Relaxed surfaces of ZnCdI4 (I41cd)

Miller indices refer to the conventional cell with roughly a = 12.8 Å, c = 24.6 Å. A slab's termination, or an adsorbate's site, needn't be the most stable one. Unless it was free, the lattice is the bulk crystal's, which may come from another functional.

A (100) slab (16 Cd, 64 I and 16 Zn atoms), relaxed in r2SCAN:
96
Lattice="12.8375 0 0 0 24.53 0 0 0 27.5117" pbc="T T F"
I 3.146 3.073 7.178
I 9.692 15.338 7.178
I 6.526 6.258 7.368
I 12.708 12.245 7.406
I 6.312 18.523 7.368
I 0.129 24.51 7.406
I 9.316 9.219 7.547
I 3.521 21.484 7.547
Cd 4.732 4.533 8.765
Cd 8.105 16.798 8.765
Zn 7.87 7.613 9.114
Zn 4.967 19.878 9.114
Cd 11.061 10.667 9.16
Cd 1.776 22.932 9.16
Zn 11.847 1.051 9.403
Zn 0.991 13.316 9.403
I 9.704 0.014 10.293
I 3.133 12.279 10.293
I 6.347 2.835 10.423
I 6.49 15.1 10.423
I 3.199 6.224 10.516
I 9.525 6.162 10.548
I 12.807 8.921 10.492
I 3.312 18.427 10.548
I 9.638 18.489 10.516
I 0.031 21.186 10.492
I 0.023 3.036 10.615
I 6.413 9.188 10.646
I 12.814 15.301 10.615
I 6.424 21.453 10.646
I 3.2 0.095 10.865
I 9.638 12.36 10.865
Zn 4.803 7.602 11.995
Cd 1.589 10.6 12.038
Zn 8.034 19.867 11.995
Cd 11.249 22.865 12.038
Cd 7.746 4.571 12.064
Cd 5.091 16.836 12.064
Zn 1.477 1.5 12.25
Zn 11.36 13.765 12.25
I 3.354 9.139 13.621
I 9.483 21.404 13.621
I 12.738 0.035 13.736
I 2.99 3.037 13.715
I 6.162 6.172 13.741
I 0.1 12.3 13.736
I 9.848 15.302 13.715
I 6.676 18.437 13.741
I 6.319 0.035 13.775
I 9.408 3.037 13.796
I 12.58 6.172 13.771
I 6.518 12.3 13.775
I 3.429 15.302 13.796
I 0.257 18.437 13.771
I 9.773 9.139 13.89
I 3.065 21.404 13.89
Zn 7.896 1.5 15.261
Zn 4.942 13.765 15.261
Cd 1.327 4.571 15.448
Cd 11.51 16.836 15.448
Zn 11.222 7.602 15.517
Cd 8.008 10.6 15.474
Zn 1.615 19.867 15.517
Cd 4.83 22.865 15.474
I 9.619 0.095 16.646
I 3.219 12.36 16.646
I 6.442 3.036 16.897
I 12.832 9.188 16.866
I 6.396 15.301 16.897
I 0.005 21.453 16.866
I 3.106 6.162 16.964
I 9.618 6.224 16.995
I 6.388 8.921 17.019
I 9.731 18.427 16.964
I 3.219 18.489 16.995
I 6.45 21.186 17.019
I 12.766 2.835 17.089
I 0.072 15.1 17.089
I 3.286 0.014 17.219
I 9.552 12.279 17.219
Zn 5.428 1.051 18.109
Zn 7.409 13.316 18.109
Zn 1.451 7.613 18.398
Cd 4.643 10.667 18.352
Zn 11.386 19.878 18.398
Cd 8.195 22.932 18.352
Cd 11.151 4.533 18.747
Cd 1.686 16.798 18.747
I 2.897 9.219 19.965
I 9.94 21.484 19.965
I 0.107 6.258 20.143
I 6.289 12.245 20.106
I 12.73 18.523 20.143
I 6.548 24.51 20.106
I 9.564 3.073 20.334
I 3.273 15.338 20.334

A (100) slab (16 Cd, 64 I and 16 Zn atoms), relaxed in r2SCAN:
96
Lattice="12.8375 0 0 0 24.53 0 0 0 27.1418" pbc="T T F"
I 6.637 6.253 7.14
I 6.2 18.518 7.14
I 9.985 3.066 7.211
I 12.744 12.262 7.19
I 2.852 15.331 7.211
I 0.093 24.527 7.19
I 9.443 9.185 7.38
I 3.394 21.45 7.38
Zn 11.315 1.525 8.658
Zn 1.523 13.79 8.658
Zn 8.027 7.657 8.946
Cd 11.275 10.701 8.947
Zn 4.81 19.922 8.946
Cd 1.563 22.966 8.947
Cd 5.332 4.969 9.16
Cd 7.505 17.234 9.16
I 3.178 12.211 10.048
I 9.659 24.476 10.048
I 6.375 2.724 10.283
I 3.172 6.231 10.265
I 6.462 14.989 10.283
I 9.665 18.496 10.265
I 12.795 2.953 10.404
I 9.537 6.104 10.402
I 12.791 8.854 10.412
I 6.404 9.143 10.397
I 0.043 15.218 10.404
I 3.3 18.369 10.402
I 0.046 21.119 10.412
I 6.434 21.409 10.397
I 9.68 12.253 10.667
I 3.157 24.518 10.667
Zn 4.794 7.651 11.837
Cd 1.625 10.682 11.755
Zn 8.044 19.916 11.837
Cd 11.212 22.947 11.755
Zn 1.364 1.427 11.954
Cd 7.874 4.467 11.977
Zn 11.473 13.692 11.954
Cd 4.963 16.732 11.977
I 3.305 9.091 13.413
I 9.532 21.356 13.413
I 2.998 2.906 13.457
I 6.089 6.053 13.475
I 9.84 15.171 13.457
I 6.748 18.318 13.475
I 0.08 12.212 13.563
I 6.499 12.212 13.579
I 6.339 24.477 13.579
I 12.757 24.477 13.563
I 9.417 2.906 13.685
I 12.508 6.053 13.667
I 9.724 9.091 13.728
I 3.421 15.171 13.685
I 0.33 18.318 13.667
I 3.114 21.356 13.728
Zn 7.783 1.427 15.188
Cd 1.455 4.467 15.165
Zn 5.054 13.692 15.188
Cd 11.382 16.732 15.165
Zn 11.212 7.651 15.305
Zn 1.625 19.916 15.305
Cd 8.044 10.682 15.387
Cd 4.794 22.947 15.387
I 3.262 12.253 16.475
I 9.576 24.518 16.475
I 6.376 2.953 16.738
I 3.119 6.104 16.74
I 6.373 8.854 16.729
I 12.823 9.143 16.745
I 6.461 15.218 16.738
I 9.719 18.369 16.74
I 6.465 21.119 16.729
I 0.015 21.409 16.745
I 12.794 2.724 16.859
I 9.591 6.231 16.877
I 0.044 14.989 16.859
I 3.247 18.496 16.877
I 9.597 12.211 17.093
I 3.241 24.476 17.093
Cd 11.751 4.969 17.982
Cd 1.087 17.234 17.982
Zn 1.609 7.657 18.196
Cd 4.856 10.701 18.195
Zn 11.229 19.922 18.196
Cd 7.982 22.966 18.195
Zn 4.896 1.525 18.484
Zn 7.941 13.79 18.484
I 3.024 9.185 19.762
I 9.813 21.45 19.762
I 3.566 3.066 19.931
I 9.271 15.331 19.931
I 0.218 6.253 20.002
I 6.325 12.262 19.952
I 12.619 18.518 20.002
I 6.512 24.527 19.952

A (112) slab (16 Cd, 64 I and 16 Zn atoms), relaxed in r2SCAN with the first 46 atoms held:
96
Lattice="15.2588 0 0 0 18.1549 0 0 0 26.928" pbc="T T F"
Zn 3.491 15.738 10.634
Zn 11.12 16.033 10.634
Cd 14.94 13.756 10.651
Cd 7.311 18.015 10.651
Zn 10.969 2.122 10.838
Zn 3.34 11.494 10.838
I 8.666 15.722 11.529
I 1.037 16.049 11.529
I 0.953 2.235 11.624
I 8.582 11.381 11.624
I 12.288 13.87 11.599
I 4.659 17.901 11.599
I 12.291 0 11.659
I 8.508 2.179 11.724
I 12.234 4.285 11.673
I 4.662 4.539 11.659
I 12.291 9.077 11.659
I 4.604 9.332 11.673
I 0.878 11.438 11.724
I 4.662 13.616 11.659
I 0.81 6.591 11.835
I 8.44 7.025 11.835
Zn 2.153 4.412 12.442
Zn 9.783 9.204 12.442
Cd 12.101 4.398 14.486
Cd 4.472 9.218 14.486
I 2.083 4.493 15.08
I 9.712 9.124 15.08
I 1.757 0 15.156
I 5.934 2.052 15.22
I 9.387 4.539 15.156
I 1.757 9.077 15.156
I 13.563 11.564 15.22
I 9.387 13.616 15.156
I 13.478 6.717 15.318
I 5.848 6.899 15.318
I 5.774 15.851 15.418
I 13.403 15.92 15.418
I 13.337 2.106 15.526
I 5.708 11.51 15.526
I 1.78 13.662 15.489
I 9.41 18.109 15.489
Cd 3.275 2.153 16.104
Cd 10.904 11.463 16.104
Cd 10.737 15.769 16.33
Cd 3.108 16.002 16.33
Cd 9.903 0.023 7.838
I 7.175 0.052 7.806
I 14.77 4.47 7.807
I 7.14 9.146 7.807
Cd 2.274 13.593 7.838
I 14.805 13.564 7.806
I 7.373 13.659 7.773
I 15.002 18.112 7.773
I 3.638 2.478 7.94
I 11.267 11.138 7.94
I 11.275 15.839 8.007
I 3.646 15.932 8.007
I 3.469 6.821 8.116
I 11.098 6.796 8.116
I 11.132 2.424 8.201
I 7.128 4.634 8.194
I 14.758 8.982 8.194
I 3.503 11.192 8.201
Cd 0.913 2.176 8.763
Cd 8.542 11.44 8.763
Zn 4.611 4.644 9.023
Cd 0.799 6.603 9.027
Cd 8.429 7.014 9.027
Zn 12.24 8.972 9.023
Zn 14.552 13.75 16.264
Zn 6.923 18.021 16.264
Zn 13.402 6.613 17.941
Zn 5.773 7.003 17.941
Cd 9.602 4.676 17.956
Cd 1.973 8.94 17.956
Zn 13.293 2.268 18.19
Zn 5.664 11.348 18.19
I 3.32 6.634 18.83
I 10.949 6.982 18.83
I 6.916 0.014 18.932
I 14.565 4.505 18.915
I 6.95 4.835 18.919
I 14.579 8.781 18.919
I 6.936 9.111 18.915
I 14.545 13.602 18.932
I 3.189 2.3 18.95
I 10.819 11.316 18.95
Zn 4.379 0.073 19.079
I 10.769 2.388 19.055
I 3.14 11.228 19.055
Zn 12.008 13.543 19.079
I 14.437 0.252 19.157
I 6.808 13.364 19.157
I 10.702 15.705 19.178
I 3.072 16.066 19.178

A (101) slab (8 Cd, 32 I and 8 Zn atoms), relaxed in r2SCAN with the first 27 atoms held:
48
Lattice="12.8375 0 0 -6.4187 13.8431 0 0 0 29.8031" pbc="T T F"
Zn 5.008 9.935 12.103
I 3.247 8.047 12.605
I 0.269 1.018 12.81
I 6.688 0.983 12.877
I -3.247 7.797 13.082
Cd 4.797 5.834 13.357
Cd -1.423 12.679 13.503
I 3.062 3.716 14.025
I 0 10.347 14.113
I 6.419 10.572 14.231
I 9.481 3.519 14.401
Zn 7.829 8.461 14.92
Zn 8.009 1.443 15.105
I 6.33 6.442 15.646
I -3.169 13.386 15.604
I -0.088 6.405 15.717
I 3.169 13.305 15.76
Cd 1.423 11.176 16.376
Cd -1.621 4.178 16.522
I -3.422 9.119 16.926
I 0 1.937 16.956
I 6.419 2.162 17.074
I 2.997 8.982 17.187
Zn 4.829 0.134 17.605
Zn 1.411 6.959 17.79
I 3.172 5.07 18.292
I -0.269 11.885 18.497
I -0.236 4.076 7.14
Cd 0.996 2.01 8.418
I 6.448 13.313 8.41
I 9.723 6.53 8.68
Zn -1.652 4.513 9.414
I 9.725 2.391 9.878
I 3.174 2.561 9.963
I 6.492 9.366 9.999
Cd 11.366 0.262 10.777
Cd 8.023 7.158 10.923
I 6.347 4.933 11.162
I -0.042 5.161 11.366
I 3.363 11.917 11.386
Zn 1.544 3.178 12.025
I 9.655 4.764 18.719
Cd 1.553 2.925 19.12
I 3.312 0.732 19.635
I -0.016 7.582 19.84
Zn -1.544 5.547 20.708
I 0.039 3.47 21.341
I -2.879 6.255 22.672

A (110) slab (16 Cd, 64 I and 16 Zn atoms), relaxed in r2SCAN with the first 68 atoms held:
96
Lattice="15.2588 0 0 -4.4585 14.5929 0 0 0 36.9815" pbc="T T F"
I 4.951 1.666 11.729
Zn 2.448 0.828 11.809
Cd 2.852 6.504 11.823
I 0.2 5.556 11.937
I 9.381 12.616 13.735
Cd 13.908 0.825 13.835
I 11.837 5.626 13.789
Zn 6.662 6.52 13.804
I 8.945 1.737 13.918
I 6.79 9.134 13.861
I 1.315 1.737 13.986
I -0.84 9.134 14.043
Cd 6.279 0.825 14.069
I 4.207 5.626 14.116
Zn -0.968 6.52 14.1
I 1.752 12.616 14.169
I 7.83 5.556 15.967
Zn 10.078 0.828 16.095
Cd 10.482 6.504 16.081
I 12.581 1.666 16.175
I 4.928 1.999 16.221
I 0.203 5.496 16.221
I 10.329 9.296 16.221
I 5.604 12.792 16.221
I 3.024 9.371 16.267
Zn 3.095 12.01 16.348
Cd -2.216 9.965 16.362
I -2.084 12.778 16.476
I 1.249 1.629 18.327
I 9.105 1.935 18.274
Zn -1.118 6.317 18.343
Cd 6.446 1.051 18.374
I 11.679 5.431 18.4
I 4.124 5.531 18.457
I 1.894 12.827 18.525
Cd 4.217 8.347 18.607
I 9.449 12.727 18.581
Zn -3.348 13.613 18.638
I -0.98 8.925 18.654
I 6.876 9.231 18.708
I 0.146 5.481 20.506
Cd 0.014 2.668 20.62
Zn 5.324 4.713 20.633
I 5.254 2.075 20.714
I 12.558 1.999 20.76
I 7.833 5.496 20.76
I 10.351 8.962 20.806
I 2.699 9.296 20.76
I -2.026 12.792 20.76
Zn 7.849 8.124 20.887
Cd 8.253 13.8 20.9
I 5.601 12.852 21.014
I 3.981 5.32 22.812
I 1.39 1.837 22.939
Cd 4.05 8.121 22.913
I 1.978 12.922 22.866
Zn -3.197 13.817 22.882
I -0.914 9.033 22.995
I 9.019 1.837 23.12
Cd 11.679 8.121 23.146
I 6.716 9.033 23.064
I 11.611 5.32 23.246
I 9.608 12.922 23.193
Zn 4.432 13.817 23.177
I -2.029 12.852 25.045
Zn 0.219 8.124 25.172
Cd 0.623 13.8 25.159
I 2.722 8.962 25.253
I 12.928 1.805 6.929
Cd 13.946 1.002 9.247
I 6.715 8.964 9.297
I 9.656 12.653 9.335
I 4.066 5.409 9.47
I 1.459 1.742 9.601
Zn 6.199 6.642 10.087
I 5.569 12.917 11.407
I 2.755 9.268 11.537
I 12.629 1.902 11.6
Cd 5.42 10.265 11.612
Zn 10.744 12.645 11.583
I 7.811 5.445 11.67
I -1.976 12.752 11.85
I 0.253 5.456 25.131
I 5.582 12.742 25.312
I 4.984 1.972 25.444
Cd 7.649 2.968 25.369
Zn 12.974 5.349 25.399
I 10.4 9.198 25.382
I 7.798 5.62 25.575
Zn 3.97 13.939 26.895
I -0.771 9.038 27.38
I 1.837 12.705 27.512
I 11.886 5.356 27.647
I 8.944 1.668 27.684
Cd 11.717 8.298 27.735
I 10.699 9.102 30.053
